Relaxed surfaces of Ti19WLi9Na2B48 (P6mm)

Miller indices refer to the conventional cell with roughly a = 6.0 Å, c = 25.2 Å. A slab's termination, or an adsorbate's site, needn't be the most stable one. Unless it was free, the lattice is the bulk crystal's, which may come from another functional.

A (11-22) slab (192 B, 36 Li, 8 Na, 76 Ti and 4 W atoms), relaxed in r2SCAN with the first 166 atoms held:
316
Lattice="10.4721 0 0 0 25.9844 0 0 0 29.5427" pbc="T T F"
Ti 0 1.738 11.843
Ti 5.236 1.732 11.842
Li 2.618 8.219 11.84
Li 7.854 8.219 11.84
Li 0 14.633 11.82
Li 5.236 14.637 11.821
Ti 2.618 21.091 11.811
Ti 7.854 21.091 11.811
B 1.75 3.28 12.212
B 3.491 3.304 12.218
B 6.981 3.304 12.218
B 8.722 3.28 12.212
B 1.745 16.065 12.163
B 3.491 16.068 12.163
B 6.981 16.068 12.163
B 8.727 16.065 12.163
B 0.873 22.658 12.186
B 4.363 22.658 12.186
B 6.109 22.658 12.186
B 9.599 22.658 12.186
Ti 0 17.605 12.531
Ti 5.236 17.604 12.531
W 0 4.836 12.584
Ti 5.236 4.854 12.589
Ti 2.618 24.227 12.561
Ti 7.854 24.227 12.561
B 1.745 19.172 12.906
B 3.491 19.173 12.906
B 6.981 19.173 12.906
B 8.727 19.172 12.906
B 0.873 25.792 12.936
B 4.363 25.792 12.936
B 6.109 25.792 12.936
B 9.6 25.792 12.936
B 1.742 6.416 12.963
B 3.491 6.382 12.955
B 6.981 6.382 12.955
B 8.73 6.416 12.963
Ti 2.618 1.381 13.312
Ti 7.854 1.381 13.312
Li 0 7.879 13.313
Li 5.236 7.867 13.31
Li 2.618 14.281 13.29
Li 7.854 14.281 13.29
Ti 0 20.739 13.281
Ti 5.236 20.739 13.281
B 0.873 15.717 13.634
B 4.363 15.717 13.634
B 6.109 15.717 13.634
B 9.599 15.717 13.634
B 0.875 2.928 13.686
B 4.361 2.93 13.678
B 6.111 2.93 13.678
B 9.597 2.928 13.686
B 1.745 22.306 13.656
B 3.491 22.306 13.656
B 6.981 22.306 13.656
B 8.727 22.306 13.656
Li 0 10.884 14.031
Na 3.491 10.886 14.032
Na 6.981 10.886 14.032
Ti 2.618 17.253 14.001
Ti 7.854 17.253 14.001
Ti 0 23.876 14.031
Ti 5.236 23.872 14.03
Ti 2.618 4.502 14.059
Ti 7.854 4.502 14.059
B 0.871 6.065 14.43
B 4.365 6.064 14.436
B 6.107 6.064 14.436
B 9.601 6.065 14.43
B 0.873 18.821 14.376
B 4.363 18.821 14.376
B 6.109 18.821 14.376
B 9.599 18.821 14.376
B 1.745 25.441 14.406
B 3.491 25.44 14.406
B 6.981 25.44 14.406
B 8.727 25.441 14.406
Ti 0 1.029 14.782
Ti 5.236 1.035 14.783
Li 2.618 7.515 14.78
Li 7.854 7.515 14.78
Li 0 13.934 14.761
Li 5.236 13.93 14.76
Ti 2.618 20.387 14.751
Ti 7.854 20.387 14.751
B 1.745 15.365 15.104
B 3.491 15.362 15.103
B 6.981 15.362 15.103
B 8.727 15.365 15.104
B 0.873 21.955 15.126
B 4.363 21.955 15.126
B 6.109 21.955 15.126
B 9.599 21.955 15.126
B 1.745 2.601 15.158
B 3.486 2.577 15.152
B 6.986 2.577 15.152
B 8.727 2.601 15.158
W 5.236 4.132 15.525
Ti 0 4.15 15.529
Ti 0 16.9 15.471
Ti 5.236 16.901 15.471
Ti 2.618 23.524 15.501
Ti 7.854 23.524 15.501
B 1.745 18.469 15.846
B 3.491 18.469 15.846
B 6.981 18.469 15.846
B 8.727 18.469 15.846
B 1.745 5.679 15.895
B 3.494 5.713 15.903
B 6.978 5.713 15.903
B 8.727 5.679 15.895
B 0.873 25.089 15.876
B 4.363 25.089 15.876
B 6.109 25.089 15.876
B 9.6 25.089 15.876
Li 0 7.164 16.25
Li 2.618 13.578 16.23
Li 7.854 13.578 16.23
Ti 0 20.036 16.221
Ti 5.236 20.035 16.221
Ti 2.618 0.677 16.252
Ti 7.854 0.677 16.252
Li 5.236 7.175 16.253
B 0.875 2.226 16.618
B 4.361 2.224 16.626
B 6.111 2.224 16.626
B 9.597 2.226 16.618
B 0.873 15.013 16.574
B 4.363 15.013 16.574
B 6.109 15.013 16.574
B 9.599 15.013 16.574
B 1.745 21.603 16.596
B 3.491 21.603 16.596
B 6.981 21.603 16.596
B 8.727 21.603 16.596
Ti 2.618 16.549 16.941
Ti 7.854 16.549 16.941
Ti 2.618 3.798 16.999
Ti 7.854 3.798 16.999
Na 1.745 10.182 16.972
Li 5.236 10.18 16.972
Na 8.727 10.182 16.972
Ti 0 23.168 16.97
Ti 5.236 23.172 16.971
B 0.873 18.118 17.316
B 4.363 18.118 17.316
B 6.109 18.118 17.316
B 9.599 18.118 17.316
B 1.745 24.737 17.346
B 3.491 24.737 17.346
B 6.981 24.737 17.346
B 8.727 24.737 17.346
B 0.871 5.36 17.376
B 4.365 5.362 17.37
B 6.107 5.362 17.37
B 9.601 5.36 17.376
Ti 0 0.331 17.724
Ti 5.236 0.325 17.722
Li 2.618 6.812 17.72
Li 7.854 6.812 17.72
Li 0 13.226 17.7
Li 5.236 13.231 17.701
Ti 2.618 19.684 17.691
Ti 7.854 19.684 17.691
Li 2.612 15.969 7.241
Li 7.86 15.969 7.241
B 0.781 17.162 7.834
B 4.455 17.159 7.832
B 6.018 17.159 7.832
B 9.691 17.162 7.834
Ti 2.62 18.815 8.133
Ti 7.852 18.815 8.133
Na 3.449 12.399 8.21
Na 7.023 12.399 8.21
Li 0 12.417 8.466
B 0.848 20.268 8.519
B 4.389 20.268 8.519
B 6.083 20.268 8.519
B 9.624 20.268 8.519
Li 0 15.38 8.909
Li 5.236 15.357 8.89
Ti 2.619 21.843 8.859
Ti 7.853 21.843 8.859
B 1.756 16.837 9.173
B 3.479 16.83 9.171
B 6.993 16.83 9.171
B 8.716 16.837 9.173
B 0.842 23.372 9.271
B 4.395 23.375 9.272
B 6.078 23.375 9.272
B 9.63 23.372 9.271
Ti 0 18.381 9.625
Ti 5.236 18.375 9.622
Ti 2.618 24.946 9.617
Ti 7.855 24.946 9.617
Li 5.236 5.496 9.735
B 0.838 0.522 10.029
B 4.396 0.541 10.029
B 6.076 0.541 10.029
B 9.634 0.522 10.029
B 1.748 19.923 9.954
B 3.489 19.922 9.955
B 6.983 19.922 9.955
B 8.724 19.923 9.954
Li 2.602 15.028 10.287
Li 7.87 15.028 10.287
Ti 0 21.473 10.32
Ti 5.236 21.475 10.321
Ti 2.597 2.089 10.377
Ti 7.875 2.089 10.377
B 4.37 16.441 10.678
B 6.102 16.441 10.678
B 0.866 16.45 10.681
B 9.606 16.45 10.681
B 1.748 23.034 10.696
B 3.488 23.035 10.695
B 6.984 23.035 10.695
B 8.724 23.034 10.696
B 0.847 3.645 10.769
B 9.625 3.645 10.769
B 4.374 3.671 10.762
B 6.098 3.671 10.762
Ti 2.619 17.985 11.045
Ti 7.853 17.985 11.045
Ti 2.591 5.164 11.148
Ti 7.881 5.164 11.148
Ti 0 24.59 11.074
Ti 5.236 24.597 11.069
Na 1.758 11.613 11.192
Na 8.715 11.613 11.192
B 1.746 0.164 11.445
B 3.487 0.175 11.443
B 6.985 0.175 11.443
B 8.726 0.164 11.445
B 0.877 19.548 11.439
B 4.359 19.546 11.438
B 6.113 19.546 11.438
B 9.595 19.548 11.439
B 4.418 6.688 11.528
B 6.054 6.688 11.528
B 0.788 6.762 11.602
B 9.684 6.762 11.602
B 1.831 14.655 17.935
B 3.404 14.661 17.935
B 7.068 14.661 17.935
B 8.641 14.655 17.935
B 1.741 1.852 18.089
B 3.491 1.871 18.093
B 6.982 1.871 18.093
B 8.732 1.852 18.089
B 0.87 21.245 18.09
B 4.367 21.245 18.09
B 6.105 21.245 18.09
B 9.602 21.245 18.09
Ti 0 16.275 18.417
Ti 5.236 16.274 18.417
W 0 3.423 18.47
Ti 5.236 3.429 18.461
Ti 2.619 22.811 18.468
Ti 7.853 22.811 18.468
B 1.772 17.773 18.752
B 3.465 17.773 18.752
B 7.007 17.773 18.752
B 8.701 17.773 18.752
B 0.87 24.365 18.833
B 4.368 24.366 18.837
B 6.104 24.366 18.837
B 9.602 24.365 18.833
B 1.747 4.987 18.859
B 3.493 4.962 18.856
B 6.979 4.962 18.856
B 8.725 4.987 18.859
Li 5.236 6.348 19.214
Li 0 6.356 19.214
Ti 0 19.331 19.168
Ti 5.236 19.328 19.168
Ti 2.62 25.935 19.217
Ti 7.852 25.935 19.217
B 1.78 20.896 19.506
B 3.457 20.896 19.503
B 7.015 20.896 19.503
B 8.693 20.896 19.506
B 0.871 1.467 19.578
B 4.36 1.48 19.558
B 6.112 1.48 19.558
B 9.601 1.467 19.578
Ti 2.612 3.032 19.898
Ti 7.86 3.032 19.898
Ti 0 22.456 19.921
Ti 5.236 22.462 19.916
B 4.364 4.574 20.342
B 6.108 4.574 20.342
B 1.771 24.035 20.263
B 8.701 24.035 20.263
B 3.46 24.052 20.268
B 7.012 24.052 20.268
B 0.871 4.597 20.38
B 9.601 4.597 20.38
Li 2.65 5.945 20.7
Li 7.822 5.945 20.7
Ti 0 25.55 20.664
Ti 5.236 25.582 20.656
B 1.761 1.16 21.008
B 8.711 1.16 21.008
B 3.471 1.215 21.071
B 7.001 1.215 21.071
W 5.236 2.644 21.281
Ti 0 2.579 21.396
B 1.853 4.179 21.702
B 8.619 4.179 21.702
B 3.456 4.018 21.769
B 7.016 4.018 21.769
Li 0 5.284 22.379
Li 5.236 5.151 22.479

A (10-12) slab (144 B, 27 Li, 6 Na, 57 Ti and 3 W atoms), relaxed in r2SCAN with the first 100 atoms held:
237
Lattice="6.0461 0 0 0 27.3551 0 0 0 29.1837" pbc="T T F"
B 1.512 14.261 12.021
B 4.535 14.261 12.021
B 1.516 0.778 12.099
B 4.53 0.778 12.099
B 0 21.189 12.058
B 3.023 21.189 12.058
Ti 1.512 19.366 12.247
Ti 4.535 19.366 12.247
Li 1.512 5.802 12.295
Li 4.535 5.802 12.295
Li 0 12.563 12.262
Li 3.023 12.568 12.264
Ti 0 26.333 12.301
Ti 3.023 26.328 12.298
B 0 17.543 12.437
B 3.023 17.544 12.437
B 0 4.089 12.533
B 3.023 4.058 12.516
B 1.511 24.5 12.485
B 4.535 24.5 12.485
Na 0 9.004 12.677
B 1.512 17.21 13.243
B 4.535 17.21 13.243
B 1.508 3.755 13.337
B 4.538 3.755 13.337
B 0 24.166 13.291
B 3.023 24.166 13.292
Ti 0 15.386 13.432
Ti 3.023 15.385 13.432
W 0 1.921 13.52
Ti 3.023 1.938 13.527
Ti 1.512 22.345 13.482
Ti 4.535 22.345 13.482
B 1.512 13.593 13.633
B 4.535 13.593 13.633
B 1.516 0.108 13.716
B 4.53 0.108 13.716
B 0 20.52 13.67
B 3.023 20.521 13.67
Na 3.023 8.336 14.289
B 0 13.256 14.438
B 3.023 13.259 14.44
B 1.512 20.187 14.477
B 4.535 20.187 14.477
B 0 27.128 14.524
B 3.023 27.153 14.529
Li 0 4.811 14.718
Li 3.023 4.8 14.713
Li 1.512 11.561 14.681
Li 4.535 11.561 14.681
Ti 0 18.363 14.666
Ti 3.023 18.363 14.666
Ti 1.512 25.326 14.717
Ti 4.535 25.326 14.717
B 1.508 3.088 14.947
B 4.538 3.088 14.947
B 1.512 16.542 14.855
B 4.535 16.542 14.855
B 0 23.498 14.904
B 3.023 23.497 14.904
B 3.023 2.722 15.741
B 0 16.207 15.662
B 3.023 16.208 15.662
B 1.512 23.163 15.71
B 4.534 23.163 15.71
B 0 2.755 15.751
Ti 1.512 0.936 15.946
Ti 4.535 0.936 15.946
Li 0 7.666 15.901
Ti 1.512 14.384 15.851
Ti 4.535 14.384 15.851
Ti 0 21.343 15.9
Ti 3.023 21.339 15.899
B 0 12.59 16.052
B 3.023 12.587 16.051
B 1.512 19.518 16.089
B 4.535 19.518 16.089
B 0 26.485 16.142
B 3.023 26.464 16.128
B 1.512 12.256 16.858
B 4.535 12.256 16.858
B 0 19.184 16.895
B 3.023 19.184 16.895
B 1.507 26.129 16.937
B 4.539 26.129 16.937
Li 1.512 3.798 17.132
Li 4.535 3.798 17.132
Li 0 10.563 17.101
Li 3.023 10.559 17.1
Ti 1.512 17.361 17.084
Ti 4.535 17.361 17.084
Ti 0 24.323 17.136
Ti 3.023 24.329 17.138
B 0 15.539 17.274
B 3.023 15.539 17.274
B 1.512 22.495 17.322
B 4.534 22.495 17.322
B 0 2.054 17.354
B 3.023 2.084 17.37
Na 3.023 7 17.514
Li 1.526 7.533 7.287
Li 4.52 7.533 7.287
Li 0 14.682 7.447
Li 3.023 14.765 7.424
Ti 1.511 21.277 7.526
Ti 4.535 21.277 7.526
Ti 0 0.843 7.57
Ti 3.023 0.864 7.568
Na 3.023 11.07 7.6
B 0 19.635 7.662
B 3.023 19.635 7.663
B 1.512 26.566 7.708
B 4.534 26.566 7.708
B 3.023 5.939 7.787
B 0 6.026 7.834
B 1.51 5.582 8.291
B 4.536 5.582 8.291
B 1.511 19.203 8.327
B 4.535 19.203 8.327
B 0 26.116 8.354
B 3.023 26.126 8.362
Ti 0 17.412 8.644
Ti 3.023 17.415 8.649
Ti 1.512 24.359 8.692
Ti 4.534 24.359 8.692
B 1.522 2.113 8.834
B 4.524 2.113 8.834
Ti 0 3.914 8.751
W 3.023 3.925 8.836
B 1.511 15.679 8.816
B 4.535 15.679 8.816
B 0 22.528 8.795
B 3.023 22.528 8.793
Na 0 10.216 9.266
B 0 15.285 9.578
B 3.023 15.29 9.58
B 1.512 22.193 9.618
B 4.534 22.193 9.618
B 3.023 1.742 9.675
B 0 1.775 9.66
Li 3.023 6.781 9.84
Li 1.523 13.589 9.825
Li 4.523 13.589 9.825
Li 0 6.81 9.915
Ti 0 20.388 9.859
Ti 3.023 20.388 9.861
Ti 1.512 27.329 9.903
Ti 4.534 27.329 9.903
B 1.511 18.556 10.008
B 4.535 18.556 10.008
B 1.504 5.037 10.102
B 4.542 5.037 10.102
B 0 25.498 10.058
B 3.023 25.499 10.059
B 0 18.212 10.812
B 3.023 18.213 10.813
B 0 4.705 10.897
B 3.023 4.746 10.912
Li 3.023 9.685 10.885
B 1.511 25.162 10.862
B 4.535 25.162 10.862
Ti 1.511 16.396 11.016
Ti 4.535 16.396 11.016
Ti 0 23.339 11.041
Ti 3.023 23.343 11.043
Ti 1.512 2.895 11.11
Ti 4.534 2.895 11.11
B 0 14.597 11.203
B 3.023 14.603 11.205
B 0 1.106 11.299
B 3.023 1.124 11.316
B 1.512 21.536 11.263
B 4.534 21.536 11.263
B 1.511 15.207 18.084
B 4.535 15.207 18.084
B 0 22.159 18.13
B 3.023 22.158 18.127
B 1.514 1.769 18.19
B 4.532 1.769 18.19
Ti 0 13.396 18.231
Ti 3.023 13.401 18.228
Ti 1.511 20.345 18.278
Ti 4.536 20.345 18.278
Ti 0 27.306 18.327
W 3.023 27.285 18.322
B 1.514 11.602 18.476
B 4.532 11.602 18.476
B 0 18.528 18.522
B 3.023 18.528 18.522
B 1.508 25.47 18.574
B 4.538 25.47 18.574
Li 1.485 9.508 19.309
Li 4.561 9.508 19.309
B 0 11.284 19.289
B 3.023 11.291 19.293
Na 0 6.461 19.372
B 1.512 18.214 19.353
B 4.534 18.214 19.353
B 3.023 25.136 19.403
B 0 25.165 19.409
Li 0 2.732 19.548
Ti 0 16.348 19.493
Ti 3.023 16.351 19.49
Ti 1.518 23.301 19.54
Ti 4.528 23.301 19.54
Li 3.023 2.771 19.567
B 1.512 14.539 19.749
B 4.534 14.539 19.749
B 1.518 1.094 19.827
B 4.528 1.094 19.827
B 0 21.506 19.792
B 3.023 21.51 19.796
B 0 14.147 20.433
B 3.023 14.142 20.435
B 0 0.617 20.494
B 3.023 0.671 20.515
B 1.512 21.118 20.486
B 4.534 21.118 20.486
Ti 1.508 12.481 20.618
Ti 4.538 12.481 20.618
Ti 0 19.456 20.682
Ti 3.023 19.456 20.681
Ti 1.518 26.394 20.734
Ti 4.528 26.394 20.734
B 0 10.555 20.966
B 3.023 10.628 21.046
B 1.512 17.553 21.043
B 4.534 17.553 21.043
B 0 24.503 21.094
B 3.023 24.485 21.088
B 1.507 10.28 21.377
B 4.539 10.28 21.377
Li 3.023 8.499 21.536
B 0 17.311 21.497
B 3.023 17.309 21.497
B 1.508 24.248 21.547
B 4.538 24.248 21.547

A (11-21) slab (192 B, 36 Li, 8 Na, 76 Ti and 4 W atoms), relaxed in r2SCAN with the first 112 atoms held:
316
Lattice="10.4721 0 0 5.2361 25.4514 0 0 0 26.8266" pbc="T T F"
Ti 7.854 18.153 11.338
Ti 13.09 18.153 11.338
Ti 5.236 5.673 11.368
W 10.472 5.655 11.366
B 4.363 19.754 11.53
B 6.109 19.754 11.53
B 9.599 19.754 11.53
B 11.345 19.754 11.53
B 3.491 7.234 11.554
B 6.981 7.234 11.554
B 1.742 7.268 11.559
B 8.73 7.268 11.559
Li 5.236 8.75 11.736
Li 10.472 8.762 11.737
Ti 7.854 21.353 11.721
Ti 13.09 21.353 11.721
B 6.109 22.953 11.912
B 9.599 22.953 11.913
B 11.345 22.953 11.913
B 14.836 22.953 11.912
Na 3.491 11.832 12.104
Na 6.981 11.832 12.104
Li 10.472 11.83 12.104
Ti 7.854 24.555 12.104
Ti 13.09 24.555 12.104
B 0.873 0.701 12.295
B 4.363 0.701 12.295
B 6.109 0.701 12.295
B 9.6 0.701 12.295
Ti 2.618 2.307 12.487
Ti 7.854 2.307 12.487
Li 5.236 14.939 12.476
Li 10.472 14.944 12.477
B 0.875 3.887 12.68
B 4.361 3.888 12.672
B 6.111 3.888 12.672
B 9.597 3.887 12.68
B 3.491 16.402 12.651
B 6.981 16.402 12.651
B 8.727 16.405 12.651
B 12.217 16.405 12.651
Ti 5.236 17.973 12.839
Ti 10.472 17.972 12.839
Ti 2.618 5.494 12.869
Ti 7.854 5.494 12.869
B 6.981 19.574 13.031
B 8.727 19.574 13.031
B 12.217 19.574 13.031
B 13.963 19.574 13.031
B 4.365 7.089 13.062
B 6.107 7.089 13.062
B 9.601 7.089 13.056
B 11.343 7.089 13.056
Li 2.618 8.57 13.237
Li 7.854 8.57 13.237
Ti 5.236 21.173 13.222
Ti 10.472 21.173 13.222
B 6.981 22.773 13.413
B 8.727 22.774 13.413
B 12.217 22.774 13.413
B 13.963 22.773 13.413
Ti 5.236 24.376 13.605
Ti 10.472 24.372 13.604
B 1.745 0.522 13.796
B 3.491 0.522 13.796
B 6.981 0.522 13.796
B 8.727 0.522 13.796
Ti 5.236 2.134 13.989
Ti 10.472 2.128 13.988
Li 7.854 14.76 13.977
Li 13.09 14.76 13.977
B 1.745 3.732 14.18
B 3.486 3.708 14.177
B 6.986 3.708 14.177
B 8.727 3.732 14.18
B 4.363 16.225 14.152
B 6.109 16.225 14.152
B 9.599 16.225 14.152
B 11.345 16.225 14.152
Ti 7.854 17.794 14.34
Ti 13.09 17.794 14.34
W 5.236 5.296 14.367
Ti 10.472 5.314 14.369
B 4.363 19.395 14.531
B 6.109 19.395 14.531
B 9.599 19.395 14.531
B 11.345 19.395 14.531
B 1.745 6.875 14.556
B 3.494 6.909 14.56
B 6.978 6.909 14.56
B 8.727 6.875 14.556
Li 5.236 8.403 14.739
Li 10.472 8.391 14.737
Ti 7.854 20.994 14.723
Ti 13.09 20.994 14.723
B 6.109 22.594 14.914
B 9.599 22.594 14.914
B 11.345 22.594 14.914
B 14.836 22.594 14.914
Li 5.236 11.471 15.106
Na 8.727 11.473 15.106
Na 12.217 11.473 15.106
Ti 7.854 24.196 15.106
Ti 13.09 24.196 15.106
B 0.873 0.342 15.297
B 4.363 0.342 15.297
B 6.109 0.342 15.297
B 9.6 0.342 15.297
Ti 2.618 1.948 15.489
Ti 7.854 1.948 15.489
Li 5.236 14.585 15.478
Li 10.472 14.58 15.478
B 12.318 23.504 7.548
B 13.857 23.505 7.549
Ti 5.226 25.174 7.664
Ti 10.487 25.178 7.667
B 1.768 1.194 7.803
B 3.463 1.203 7.806
B 7.003 1.271 7.83
B 8.709 1.255 7.83
Li 7.844 15.723 7.769
Li 13.101 15.723 7.768
Ti 10.478 2.823 7.979
Ti 5.233 2.856 7.993
B 1.762 4.423 8.196
B 8.712 4.426 8.201
B 3.471 4.497 8.165
B 7.002 4.5 8.165
B 9.693 16.949 8.229
B 4.452 16.968 8.227
B 6.014 16.959 8.23
B 11.256 16.957 8.227
Ti 10.47 5.915 8.344
Li 5.237 8.753 8.328
Ti 7.854 18.636 8.343
Ti 13.091 18.616 8.345
W 5.238 5.948 8.471
B 3.457 7.373 8.486
B 7.016 7.374 8.484
Li 10.473 8.85 8.491
B 1.856 7.517 8.629
B 8.618 7.521 8.625
B 4.393 20.138 8.557
B 11.315 20.135 8.556
B 6.089 20.156 8.556
B 9.619 20.153 8.555
Ti 7.855 21.713 8.723
Ti 13.089 21.665 8.686
B 11.27 23.311 8.813
B 14.908 23.314 8.813
B 6.143 23.403 8.91
B 9.565 23.402 8.91
Na 8.65 12.034 9.062
Na 12.288 12.044 9.069
Ti 7.855 24.905 9.119
Ti 13.089 24.963 9.098
B 0.877 1.066 9.284
B 4.363 1.069 9.281
B 6.101 1.079 9.289
B 9.605 1.074 9.293
Ti 2.621 2.652 9.441
Li 5.234 12.015 9.42
Ti 7.852 2.671 9.452
Li 5.236 15.288 9.504
Li 10.472 15.284 9.509
B 0.874 4.217 9.649
B 9.603 4.216 9.649
B 3.482 16.792 9.601
B 6.991 16.797 9.594
B 8.715 16.792 9.593
B 12.228 16.787 9.6
B 4.357 4.224 9.669
B 6.111 4.225 9.669
Ti 2.611 5.796 9.9
Ti 7.863 5.799 9.896
Ti 5.24 18.387 9.86
Ti 10.468 18.382 9.859
B 4.359 7.383 10.032
B 6.113 7.383 10.031
B 9.602 7.42 10.006
B 11.343 7.42 10.006
B 12.215 19.942 10.023
B 13.965 19.943 10.024
B 6.983 19.959 10.021
B 8.726 19.957 10.021
Li 2.652 8.873 10.197
Li 7.82 8.872 10.197
Ti 5.248 21.548 10.195
Ti 10.46 21.548 10.195
B 6.981 23.142 10.394
B 8.727 23.142 10.394
B 12.214 23.128 10.381
B 13.965 23.127 10.38
Ti 5.229 24.729 10.605
Ti 10.478 24.734 10.606
B 1.742 0.873 10.794
B 3.494 0.878 10.793
B 6.98 0.899 10.8
B 8.729 0.893 10.801
Li 7.852 15.125 10.928
Li 13.092 15.125 10.933
Ti 5.233 2.483 10.998
Ti 10.476 2.484 11.001
B 4.37 16.591 11.14
B 6.102 16.597 11.139
B 9.606 16.596 11.139
B 11.338 16.59 11.139
B 1.742 4.05 11.174
B 3.491 4.071 11.176
B 6.98 4.073 11.177
B 8.731 4.052 11.175
B 0.88 3.512 15.672
B 4.357 3.513 15.686
B 6.115 3.512 15.686
B 9.592 3.511 15.673
B 3.483 16.059 15.667
B 6.987 16.055 15.664
B 8.721 16.053 15.663
B 12.224 16.056 15.667
Ti 2.619 5.116 15.883
Ti 7.852 5.118 15.883
Ti 5.233 17.627 15.852
Ti 10.475 17.627 15.853
B 6.979 19.222 16.021
B 8.729 19.221 16.021
B 12.212 19.241 16.029
B 13.968 19.241 16.029
B 4.369 6.712 16.062
B 6.102 6.71 16.062
B 9.606 6.702 16.066
B 11.339 6.704 16.066
Ti 5.24 20.832 16.215
Ti 10.468 20.832 16.215
Li 2.611 8.166 16.282
Li 7.861 8.165 16.285
B 6.979 22.438 16.445
B 8.729 22.438 16.445
B 12.217 22.425 16.434
B 13.963 22.425 16.434
Ti 5.222 24.014 16.622
Ti 10.486 24.016 16.625
B 1.742 0.163 16.814
B 3.493 0.168 16.814
B 6.983 0.157 16.817
B 8.726 0.152 16.816
Li 7.858 14.398 16.946
Ti 5.239 1.749 17.022
Ti 10.469 1.754 17.009
Li 13.086 14.405 16.958
B 1.749 3.314 17.192
B 3.491 3.341 17.202
B 6.982 3.34 17.202
B 8.722 3.313 17.192
B 4.37 15.893 17.207
B 6.097 15.893 17.207
B 9.611 15.894 17.208
B 11.338 15.894 17.208
Ti 5.235 4.901 17.345
Ti 7.853 17.488 17.334
Ti 13.09 17.512 17.347
W 10.473 4.878 17.351
B 4.362 19.063 17.538
B 6.104 19.059 17.53
B 9.603 19.058 17.531
B 11.346 19.063 17.538
B 1.744 6.49 17.604
B 3.478 6.48 17.608
B 6.994 6.478 17.61
B 8.728 6.488 17.607
Li 5.236 8.013 17.701
Li 10.474 7.979 17.723
Ti 7.854 20.616 17.723
Ti 13.09 20.67 17.707
Li 10.476 11.114 17.763
B 11.376 22.172 17.915
B 14.804 22.171 17.914
B 6.037 22.269 18.013
B 9.67 22.269 18.014
Na 3.411 11.258 18.145
Ti 7.856 23.909 18.14
Ti 13.089 23.869 18.106
Na 7.069 11.282 18.156
B 6.071 25.436 18.272
B 9.634 25.436 18.272
B 11.322 25.416 18.276
B 14.862 25.418 18.275
Ti 2.615 1.569 18.5
Ti 7.857 1.561 18.499
B 3.4 15.733 18.579
B 7.071 15.71 18.578
B 8.636 15.717 18.578
B 12.308 15.739 18.58
B 0.851 3.153 18.675
B 4.388 3.16 18.673
B 6.086 3.16 18.67
B 9.62 3.154 18.673
Li 5.23 14.395 18.668
Li 10.478 14.377 18.678
Ti 2.602 4.649 18.867
Ti 7.868 4.647 18.868
Ti 5.24 17.369 18.854
Ti 10.468 17.367 18.853
B 4.454 6.336 18.969
B 6.018 6.338 18.972
B 9.686 6.307 18.992
B 11.263 6.302 18.994
B 6.999 18.885 19
B 8.708 18.884 19
B 12.239 18.944 19.023
B 13.941 18.944 19.023
Ti 5.245 20.423 19.163
Ti 10.462 20.422 19.163
B 7.083 22.065 19.279
B 8.624 22.065 19.279
Li 2.594 7.544 19.43
Li 7.878 7.544 19.43
